Relaxed structures: P-3m1 ZrS2(0001) on P63/mmc MoTe2(0001)

1 cell of ZrS2(0001) on 1 of MoTe2(0001), with [2-1-10] along [11-20]; the film is strained by −3.6% and −3.6% in the plane and +3.6% along its normal. The learned potential PET-MAD placed the film on the substrate, for up to three pairs of terminations. DFT then relaxed up to 6 Å on each side of the interface, with the rest of the substrate held and the rest of the film rigid, and the same atoms of each slab alone.

The strained slab of P-3m1 ZrS2(0001) alone (8 S and 4 Zr atoms), relaxed in r2SCAN+rVV10:
12
Lattice="3.5458 0 0 -1.7729 3.0708 0 0 0 34.56" pbc="T T F"
S -1.625 3.065 6.757
Zr 1.922 1.016 8.258
S 0.148 2.041 9.759
S -1.623 3.06 12.743
Zr 1.923 1.013 14.245
S 0.15 2.037 15.748
S -1.623 3.06 18.81
Zr 1.923 1.013 20.312
S 0.15 2.037 21.815
S -1.623 3.054 24.736
Zr 1.92 0.999 26.233
S 0.149 2.027 27.739
